Relaxed point defects in Ti3GaC (Cmcm)

Each is one defect in a periodic cell, named by the atoms that it adds and removes. Nearby atoms may have rearranged, and its site needn't be the most stable one. Unless it was free, the lattice is the bulk crystal's, which may come from another functional.

One interstitial Ni atom (C16Ga16NiTi48), relaxed in r2SCAN with the lattice free:
81
Lattice="-6.2869 -0.0048 -8.4163 0 0.0096 16.8326 12.5738 10.7728 8.4224" pbc="T T T"
Ti -4.715 1.147 -3.809
Ga -0.019 2.709 -2.095
Ga -3.042 2.693 -2.03
Ti -4.715 1.34 -0.347
Ti -1.568 1.34 -0.334
Ti 3.136 6.757 -0.333
C 1.572 5.379 0.016
Ti -0.001 4.021 0.376
Ti 4.716 9.382 0.351
Ti -3.162 0.392 2.107
Ti 0.001 0.383 2.113
Ga -1.621 2.611 2.083
Ti 1.572 5.851 2.1
Ti 4.755 5.891 2.097
Ga 6.295 8.091 2.114
Ga 1.572 2.64 2.153
Ti -0.166 4.119 3.668
Ti 3.311 4.119 3.668
Ti 7.859 9.327 3.888
Ti 4.686 9.366 3.884
C 1.572 5.363 4.205
C 4.757 5.448 4.214
C 6.243 10.704 4.219
Ti -1.582 1.338 4.547
Ti 3.142 6.771 4.541
Ti 6.308 6.781 4.583
Ni 1.572 3.355 4.87
Ti 4.737 5.006 6.327
Ga 4.697 8.077 6.332
Ga 7.859 8.087 6.342
Ti 6.275 10.291 6.335
Ti 9.443 10.291 6.335
Ga -0.1 2.697 6.386
Ti 1.572 5.086 6.402
Ti -1.574 1.345 8.082
Ti 3.145 6.775 8.107
Ti 6.296 6.762 8.083
C 4.724 5.396 8.432
C 6.289 10.752 8.43
C 9.43 10.752 8.43
C 1.572 5.402 8.483
Ti -0.002 4.045 8.792
Ti 3.146 4.045 8.792
Ti 4.715 9.387 8.767
Ti 7.859 9.385 8.771
Ti -3.144 0.388 10.53
Ti 0.019 0.397 10.523
Ga -1.521 2.616 10.5
Ga 1.572 2.668 10.53
Ti 4.676 5.896 10.513
Ga 6.293 8.08 10.527
Ga 9.425 8.08 10.527
Ti 1.572 5.854 10.554
Ti 0.012 4.041 12.281
Ti 3.133 4.041 12.281
Ti 4.745 9.371 12.3
Ti 7.859 9.394 12.301
C 4.675 5.453 12.63
C 6.295 10.765 12.639
C 9.424 10.765 12.639
C 1.572 5.397 12.651
Ti -1.56 1.343 12.964
Ti 1.572 1.367 12.985
Ti 3.124 6.786 12.999
Ti 6.29 6.776 12.957
Ga 3.163 2.718 14.738
Ti 1.572 4.954 14.748
Ti 4.694 5.011 14.744
Ga 4.735 8.082 14.749
Ga 7.859 8.088 14.741
Ti 6.303 10.335 14.745
Ti 9.415 10.335 14.745
Ti 1.572 1.369 16.494
Ti 6.286 6.779 16.524
C 4.708 5.401 16.848
C 6.289 10.769 16.844
C 9.429 10.769 16.844
Ti 3.145 4.031 17.209
Ti 7.859 9.401 17.172
Ga 9.423 8.101 18.947
C 9.475 10.714 21.051
